Relaxed crystal structures

SrCuC (I4/mmm), relaxed in r2SCAN:
{"group": "I4/mmm", "cell": {"a": 5.679, "c": 7.417}, "sites": [["Sr", "4c", 0, 0.5, 0], ["Cu", "4e", 0, 0, 0.1644], ["C", "4e", 0, 0, 0.4131]]}

Sr2C3 (C2/m), relaxed in r2SCAN:
{"group": "C2/m", "cell": {"a": 5.764, "b": 5.649, "c": 6.881, "beta": 129.08}, "sites": [["Sr", "4i", 0.5921, 0, 0.2778], ["C", "2a", 0, 0, 0], ["C", "4i", 0.0401, 0, 0.2135]]}

SrCuC (P-1), relaxed in r2SCAN:
{"group": "P-1", "cell": {"a": 4.083, "b": 4.089, "c": 20.317, "alpha": 89.15, "beta": 84.25, "gamma": 89.5}, "sites": [["Sr", "2i", 0.7359, 0.7607, 0.0609], ["Sr", "2i", 0.888, 1.0119, 0.2142], ["Sr", "2i", 0.2967, 1.0057, 0.4057], ["C", "2i", 0.2111, 0.2468, 0.0736], ["C", "2i", 0.2999, 0.371, 0.1289], ["C", "2i", 0.4029, 0.5075, 0.1826], ["Cu", "2i", 0.3581, 0.5061, 0.278], ["Cu", "2i", 0.8255, 0.5089, 0.3459], ["Cu", "2i", 0.7659, 0.5015, 0.4682]]}

SrCuC (P-1), relaxed in r2SCAN:
{"group": "P-1", "cell": {"a": 4.09, "b": 4.128, "c": 19.528, "alpha": 89.16, "beta": 83.93, "gamma": 88.86}, "sites": [["Sr", "2i", 0.7291, 0.7534, 0.0598], ["Sr", "2i", 0.8795, 1.0087, 0.21], ["Sr", "2i", 0.3291, 0.5119, 0.3401], ["C", "2i", 0.2165, 0.2566, 0.0794], ["C", "2i", 0.3076, 0.3855, 0.1369], ["C", "2i", 0.3979, 0.5132, 0.1943], ["Cu", "2i", 0.8018, 0.0162, 0.3963], ["Cu", "2i", 0.2672, -0.0178, 0.466], ["Cu", "2i", 0.7672, 0.5204, 0.4656]]}

SrCuC (Pmmn), relaxed in r2SCAN:
{"group": "Pmmn", "origin": 2, "cell": {"a": 4.003, "b": 11.503, "c": 7.798}, "sites": [["Sr", "2a", 0.25, 0.25, 0.2146], ["Sr", "4e", 0.25, 0.0803, 0.6604], ["Cu", "2b", 0.25, 0.75, 0.1018], ["Cu", "4e", 0.25, 0.5534, 0.0156], ["C", "2b", 0.25, 0.75, 0.5504], ["C", "4e", 0.25, 0.6351, 0.5644]]}

SrCu3 (Cmcm), relaxed in r2SCAN:
{"group": "Cmcm", "cell": {"a": 4.239, "b": 17.08, "c": 4.229}, "sites": [["Sr", "4c", 0, 0.1085, 0.25], ["Cu", "4c", 0, 0.3202, 0.25], ["Cu", "4c", 0, 0.4638, 0.25], ["Cu", "4c", 0, 0.7501, 0.25]]}

SrCuC (P-1), relaxed in r2SCAN:
{"group": "P-1", "cell": {"a": 4.11, "b": 5.539, "c": 21.039, "alpha": 92.7, "beta": 85.06, "gamma": 94.1}, "sites": [["Sr", "2i", 0.2483, 0.6553, 0.0644], ["Sr", "2i", 0.6502, 0.1438, 0.1141], ["Sr", "2i", 0.1394, 0.454, 0.2427], ["Sr", "2i", 0.573, -0.0462, 0.293], ["Sr", "1h", 0.5, 0.5, 0.5], ["C", "1a", 0, 0, 0], ["C", "2i", 0.1768, 0.1936, 0.0211], ["C", "2i", 0.9006, 0.7968, 0.1775], ["C", "2i", 0.0802, -0.0115, 0.1984], ["C", "2i", 0.7214, 0.6015, 0.158], ["Cu", "2i", 0.5722, 0.4644, 0.3622], ["Cu", "2i", 0.0488, 0.2282, 0.3952], ["Cu", "2i", 0.045, 0.7321, 0.3959], ["Cu", "2i", 0.5289, -0.0067, 0.4339], ["Cu", "1b", 0, 0, 0.5]]}

SrCuC (P-1), relaxed in r2SCAN:
{"group": "P-1", "cell": {"a": 4.116, "b": 5.52, "c": 42.199, "alpha": 93.04, "beta": 84.95, "gamma": 94.17}, "sites": [["Sr", "2i", 0.7004, 0.2458, 0.0126], ["Sr", "2i", 0.1952, 0.564, 0.077], ["Sr", "2i", 0.5967, 0.055, 0.1022], ["Sr", "2i", 0.0932, 0.3731, 0.1664], ["Sr", "2i", 0.4928, 0.8645, 0.1917], ["Sr", "2i", 0.9822, 0.1808, 0.2558], ["Sr", "2i", 0.415, 0.6815, 0.281], ["Sr", "2i", 0.3284, 0.2491, 0.3845], ["Sr", "2i", 0.2587, 0.7446, 0.488], ["C", "2i", 0.9482, 0.9049, 0.0448], ["C", "2i", 0.1229, 0.0969, 0.0564], ["C", "2i", 0.7733, 0.7128, 0.0332], ["C", "2i", 0.8444, 0.7137, 0.1343], ["C", "2i", 0.0199, 0.906, 0.1456], ["C", "2i", 0.6691, 0.5208, 0.123], ["C", "2i", 0.7457, 0.5212, 0.2232], ["C", "2i", 0.9241, 0.7127, 0.2342], ["C", "2i", 0.5667, 0.3263, 0.213], ["Cu", "2i", 0.416, 0.1923, 0.3155], ["Cu", "2i", 0.8888, 0.9653, 0.3322], ["Cu", "2i", 0.8847, 0.4657, 0.3325], ["Cu", "2i", 0.3662, 0.7403, 0.3515], ["Cu", "2i", 0.837, 0.7349, 0.3843], ["Cu", "2i", 0.3095, 0.7633, 0.4173], ["Cu", "2i", 0.7975, 0.5038, 0.4366], ["Cu", "2i", 0.8003, 0.9938, 0.4371], ["Cu", "2i", 0.2981, 0.2319, 0.4527]]}

SrCuC (P1), relaxed in r2SCAN:
{"group": "P1", "cell": {"a": 4.106, "b": 5.504, "c": 57.346, "alpha": 88.02, "beta": 89.66, "gamma": 94.54}, "sites": [["Sr", "1a", 0.278, 0.642, 0.0238], ["Sr", "1a", 0.7134, 0.3468, 0.9793], ["Sr", "1a", 0.2476, 0.4076, 0.0904], ["Sr", "1a", 0.6936, 0.12, 0.0439], ["Sr", "1a", 0.216, 0.1711, 0.1566], ["Sr", "1a", 0.6646, 0.8855, 0.1097], ["Sr", "1a", 0.1842, 0.9343, 0.2227], ["Sr", "1a", 0.6331, 0.6491, 0.1758], ["Sr", "1a", 0.1524, 0.6971, 0.2887], ["Sr", "1a", 0.6015, 0.4122, 0.2418], ["Sr", "1a", 0.1204, 0.4591, 0.3548], ["Sr", "1a", 0.5701, 0.1748, 0.3078], ["Sr", "1a", 0.0904, 0.2197, 0.4207], ["Sr", "1a", 0.5393, 0.9363, 0.3737], ["Sr", "1a", 0.0517, 0.977, 0.4865], ["Sr", "1a", 0.5089, 0.6965, 0.4396], ["Sr", "1a", 0.5046, 0.4623, 0.505], ["Sr", "1a", 0.2786, 0.8589, 0.9544], ["Sr", "1a", 0.5016, 0.9606, 0.5809], ["Sr", "1a", 0.5142, 0.4044, 0.6565], ["Sr", "1a", 0.4868, 0.9032, 0.7323], ["Sr", "1a", 0.5019, 0.3451, 0.808], ["Sr", "1a", 0.4826, 0.8672, 0.8813], ["Sr", "1a", -0.038, 0.359, 0.9058], ["C", "1a", 0.0014, -0.0057, 0.0005], ["C", "1a", 0.1782, 0.1797, 0.0099], ["C", "1a", 0.8212, 0.8142, 0.9907], ["C", "1a", 0.9726, 0.7638, 0.0668], ["C", "1a", 0.1541, 0.9475, 0.076], ["C", "1a", 0.7899, 0.5809, 0.0576], ["C", "1a", 0.9403, 0.528, 0.133], ["C", "1a", 0.1231, 0.7117, 0.1421], ["C", "1a", 0.7575, 0.3445, 0.1239], ["C", "1a", 0.9086, 0.2914, 0.1991], ["C", "1a", 0.0915, 0.4752, 0.2081], ["C", "1a", 0.7257, 0.1077, 0.19], ["C", "1a", 0.877, 0.0543, 0.2652], ["C", "1a", 0.0601, 0.2383, 0.2741], ["C", "1a", 0.6939, 0.8704, 0.2561], ["C", "1a", 0.8457, 0.8167, 0.3312], ["C", "1a", 0.0292, 1.0011, 0.34], ["C", "1a", 0.6622, 0.6324, 0.3223], ["C", "1a", 0.815, 0.5774, 0.3971], ["C", "1a", -0.0008, 0.7628, 0.4057], ["C", "1a", 0.6307, 0.3916, 0.3885], ["C", "1a", 0.7891, 0.3358, 0.4625], ["C", "1a", -0.0235, 0.5211, 0.4706], ["C", "1a", 0.6009, 0.1464, 0.4549], ["Cu", "1a", 0.5316, 0.9516, 0.5303], ["Cu", "1a", 0.0182, 0.7112, 0.5424], ["Cu", "1a", 0.0149, 0.2136, 0.5426], ["Cu", "1a", 0.5109, 0.4724, 0.5565], ["Cu", "1a", 0.0068, 0.4487, 0.5807], ["Cu", "1a", 0.5044, 0.4546, 0.6047], ["Cu", "1a", 0.0093, 0.183, 0.6187], ["Cu", "1a", 0.0095, 0.6816, 0.6187], ["Cu", "1a", 0.5148, 0.9103, 0.6326], ["Cu", "1a", 0.0125, 0.9168, 0.6565], ["Cu", "1a", 0.5087, 0.8924, 0.6804], ["Cu", "1a", 0.0002, 0.6541, 0.6944], ["Cu", "1a", 0.0011, 0.1528, 0.6944], ["Cu", "1a", 0.492, 0.4151, 0.7083], ["Cu", "1a", -0.0117, 0.3902, 0.7322], ["Cu", "1a", 0.4865, 0.3978, 0.7562], ["Cu", "1a", -0.0082, 0.1257, 0.77], ["Cu", "1a", -0.0074, 0.6242, 0.7701], ["Cu", "1a", 0.4976, 0.851, 0.7841], ["Cu", "1a", -0.0047, 0.8606, 0.8078], ["Cu", "1a", 0.4905, 0.8312, 0.8313], ["Cu", "1a", -0.0213, 0.6023, 0.8469], ["Cu", "1a", -0.013, 0.0995, 0.8459], ["Cu", "1a", 0.4624, 0.3743, 0.8596]]}

SrCuC (P-1), relaxed in r2SCAN:
{"group": "P-1", "cell": {"a": 4.05, "b": 8.871, "c": 37.139, "alpha": 89.13, "beta": 87.89, "gamma": 92.95}, "sites": [["Sr", "2i", 0.7311, 0.5031, 0.0412], ["Sr", "2i", 0.3343, 0.8575, 0.0242], ["Sr", "2i", 0.8071, 0.8653, 0.1065], ["Sr", "2i", 0.4012, 0.2172, 0.09], ["Sr", "2i", 0.8679, 0.2259, 0.1709], ["Sr", "2i", 0.4703, 0.5857, 0.1549], ["Sr", "2i", 0.9281, 0.5512, 0.2377], ["Sr", "2i", 0.5372, 0.9472, 0.2212], ["Sr", "2i", 0.5467, 0.2375, 0.2921], ["Sr", "2i", 0.034, 0.8202, 0.3221], ["Sr", "2i", 0.041, 0.2596, 0.3888], ["Sr", "2i", 0.0125, 0.7498, 0.4667], ["C", "2i", 0.0345, 0.1806, 0.0328], ["C", "2i", 0.19, 0.2995, 0.016], ["C", "2i", 0.8796, 0.0616, 0.0498], ["C", "2i", 0.1023, 0.5423, 0.0977], ["C", "2i", 0.2572, 0.6624, 0.0812], ["C", "2i", 0.9453, 0.4225, 0.114], ["C", "2i", 0.1607, 0.897, 0.1653], ["C", "2i", 0.3202, 1.0145, 0.1479], ["C", "2i", 0.0045, 0.7797, 0.1828], ["C", "2i", 0.242, 0.2722, 0.227], ["C", "2i", 0.4022, 0.3884, 0.2093], ["C", "2i", 0.0577, 0.1604, 0.2429], ["Cu", "2i", 0.0517, 0.488, 0.3265], ["Cu", "2i", 0.5446, 0.0065, 0.3651], ["Cu", "2i", 0.544, 0.5329, 0.3581], ["Cu", "2i", 0.0339, 0.9205, 0.3991], ["Cu", "2i", 0.0329, 0.6018, 0.3923], ["Cu", "2i", 0.5327, 0.7603, 0.3961], ["Cu", "2i", 0.5236, 0.0082, 0.4316], ["Cu", "2i", 0.5262, 0.5062, 0.4284], ["Cu", "2i", 0.0128, 0.0922, 0.463], ["Cu", "2i", 0.0168, 0.4162, 0.4617], ["Cu", "2i", 0.5139, 0.2555, 0.4635], ["Cu", "1f", 0.5, 0, 0.5], ["Cu", "1h", 0.5, 0.5, 0.5]]}

Sr2C3 (Pnnm), relaxed in r2SCAN:
{"group": "Pnnm", "cell": {"a": 4.16, "b": 10.597, "c": 3.924}, "sites": [["Sr", "4g", 0.1786, 0.3638, 0], ["C", "2a", 0, 0, 0], ["C", "4g", 0.1592, 0.1093, 0]]}

SrCuC (P-1), relaxed in r2SCAN:
{"group": "P-1", "cell": {"a": 4.089, "b": 4.133, "c": 79.178, "alpha": 89.08, "beta": 90.31, "gamma": 89.02}, "sites": [["Sr", "2i", 0.982, 1.0097, 0.052], ["Sr", "2i", 0.7619, 0.7528, 0.0149], ["Sr", "2i", 0.7259, 0.7722, 0.1188], ["Sr", "2i", 0.5058, 0.5153, 0.0817], ["Sr", "2i", 0.4724, 0.5342, 0.1857], ["Sr", "2i", 0.25, 0.2782, 0.1485], ["Sr", "2i", 0.2136, 0.3007, 0.2519], ["Sr", "2i", -0.005, 0.0384, 0.2152], ["Sr", "2i", 0.7323, 0.8017, 0.2839], ["Sr", "2i", 0.2373, 0.788, 0.3298], ["Sr", "2i", 0.7371, 0.2732, 0.3704], ["Sr", "2i", 0.2424, 0.2585, 0.4171], ["C", "2i", 0.3719, 0.3812, 0.0334], ["C", "2i", 0.4871, 0.5075, 0.0476], ["C", "2i", 0.2567, 0.2549, 0.0192], ["C", "2i", 0.1159, 0.1438, 0.1002], ["C", "2i", 0.2311, 0.2701, 0.1145], ["C", "2i", 0.0007, 0.0176, 0.086], ["C", "2i", 0.8604, 0.9054, 0.167], ["C", "2i", -0.0234, 0.0316, 0.1812], ["C", "2i", 0.7442, 0.7792, 0.1528], ["C", "2i", 0.6089, 0.6742, 0.2341], ["C", "2i", 0.7256, 0.803, 0.2482], ["C", "2i", 0.4912, 0.5438, 0.22], ["Cu", "2i", 0.2347, 0.2975, 0.2977], ["Cu", "2i", 0.7363, 0.2929, 0.3141], ["Cu", "2i", 0.2384, 0.7688, 0.3852], ["Cu", "2i", 0.7402, 0.761, 0.4014], ["Cu", "2i", 0.7437, 0.7368, 0.4329], ["Cu", "2i", 0.2444, 0.8176, 0.4495], ["Cu", "2i", 0.7435, 0.2197, 0.4493], ["Cu", "2i", 0.2456, 0.3137, 0.4662], ["Cu", "2i", 0.7464, 0.7091, 0.466], ["Cu", "2i", 0.248, 0.8085, 0.4831], ["Cu", "2i", 0.7479, 0.203, 0.4831], ["Cu", "2i", 0.2497, 0.3027, 0.5001]]}

SrCu3 (P-3), relaxed in r2SCAN:
{"group": "P-3", "cell": {"a": 4.284, "c": 11.127}, "sites": [["Sr", "2d", "1/3", "2/3", 0.334], ["Cu", "6g", 0.3346, 0.0058, 0.0959]]}

SrCuC (P1), relaxed in r2SCAN:
{"group": "P1", "cell": {"a": 4.129, "b": 5.54, "c": 49.122, "alpha": 88.72, "beta": 88.43, "gamma": 94.54}, "sites": [["Sr", "1a", 0.268, 0.642, 0.0273], ["Sr", "1a", 0.7318, 0.3541, 0.9738], ["Sr", "1a", 0.2143, 0.402, 0.1039], ["Sr", "1a", 0.6832, 0.1187, 0.0492], ["Sr", "1a", 0.1601, 0.1616, 0.1803], ["Sr", "1a", 0.6306, 0.879, 0.1255], ["Sr", "1a", 0.1055, 0.9212, 0.2568], ["Sr", "1a", 0.5761, 0.6388, 0.2019], ["Sr", "1a", 0.0508, 0.6802, 0.3332], ["Sr", "1a", 0.5216, 0.3983, 0.2783], ["Sr", "1a", -0.0015, 0.4383, 0.4094], ["Sr", "1a", 0.4678, 0.1568, 0.3546], ["Sr", "1a", 0.9395, 0.1956, 0.4855], ["Sr", "1a", 0.4141, 0.915, 0.4308], ["Sr", "1a", 0.3862, 0.6818, 0.507], ["Sr", "1a", 0.2892, 0.8622, 0.9489], ["Sr", "1a", 0.3512, 0.2117, 0.5951], ["Sr", "1a", 0.357, 0.644, 0.6827], ["Sr", "1a", 0.2928, 0.1702, 0.7703], ["Sr", "1a", 0.2879, 0.5875, 0.8573], ["Sr", "1a", 0.7761, 0.0827, 0.8823], ["C", "1a", 0.0015, -0.0004, 0.0002], ["C", "1a", 0.1814, 0.188, 0.0097], ["C", "1a", 0.8183, 0.8157, 0.9902], ["C", "1a", 0.9497, 0.7607, 0.0765], ["C", "1a", 0.1313, 0.947, 0.0862], ["C", "1a", 0.7674, 0.5751, 0.0667], ["C", "1a", 0.8952, 0.5203, 0.1529], ["C", "1a", 0.0772, 0.706, 0.1627], ["C", "1a", 0.7133, 0.3346, 0.143], ["C", "1a", 0.8409, 0.2799, 0.2293], ["C", "1a", 0.0228, 0.4657, 0.2391], ["C", "1a", 0.6589, 0.0942, 0.2195], ["C", "1a", 0.7867, 0.0392, 0.3057], ["C", "1a", 0.9688, 0.2252, 0.3154], ["C", "1a", 0.6044, 0.8531, 0.2959], ["C", "1a", 0.7329, 0.7971, 0.382], ["C", "1a", 0.9157, 0.9839, 0.3914], ["C", "1a", 0.5501, 0.6098, 0.3725], ["C", "1a", 0.6829, 0.5535, 0.4577], ["C", "1a", 0.8687, 0.7398, 0.4668], ["C", "1a", 0.4975, 0.3629, 0.4493], ["Cu", "1a", 0.4129, 0.1734, 0.5363], ["Cu", "1a", 0.8902, 0.9458, 0.5502], ["Cu", "1a", 0.8794, 0.4519, 0.5508], ["Cu", "1a", 0.3735, 0.7219, 0.5669], ["Cu", "1a", 0.8616, 0.6915, 0.5948], ["Cu", "1a", 0.3529, 0.7109, 0.6224], ["Cu", "1a", 0.8559, 0.43, 0.6388], ["Cu", "1a", 0.8582, 0.9269, 0.6389], ["Cu", "1a", 0.364, 0.1453, 0.6552], ["Cu", "1a", 0.8555, 0.1666, 0.6826], ["Cu", "1a", 0.3443, 0.1325, 0.7101], ["Cu", "1a", 0.8272, 0.9077, 0.7265], ["Cu", "1a", 0.8271, 0.4068, 0.7266], ["Cu", "1a", 0.3111, 0.6818, 0.743], ["Cu", "1a", 0.8006, 0.6487, 0.7704], ["Cu", "1a", 0.2932, 0.6686, 0.7979], ["Cu", "1a", 0.7917, 0.3868, 0.8144], ["Cu", "1a", 0.7999, 0.8797, 0.8155], ["Cu", "1a", 0.3109, 0.095, 0.8291], ["Cu", "1a", 0.261, 0.3723, 0.9204], ["Cu", "1a", 0.7822, 0.5639, 0.9107]]}

SrCuC (P21/c), relaxed in r2SCAN:
{"group": "P2_1/c", "cell": {"a": 12.297, "b": 8.033, "c": 7.348, "beta": 96.3}, "sites": [["Sr", "4e", 0.001, 0.2466, 0.1199], ["Sr", "4e", 0.2835, 0.6387, 0.0459], ["Sr", "4e", 0.2861, 0.1374, 0.0698], ["Cu", "4e", 0.4662, 0.6232, 0.4117], ["Cu", "4e", 0.4743, 0.1252, 0.4146], ["Cu", "4e", 0.4966, 0.1253, 0.7498], ["C", "4e", 0.1393, 0.0004, 0.2794], ["C", "4e", 0.1403, 0.6179, 0.6528], ["C", "4e", 0.1448, 0.1201, 0.4053]]}

SrCu3 (R-3m), relaxed in r2SCAN:
{"group": "R-3m", "cell": {"a": 4.174, "c": 15.705}, "sites": [["Sr", "3a", 0, 0, 0], ["Cu", "3b", 0, 0, 0.5], ["Cu", "6c", 0, 0, 0.1894]]}
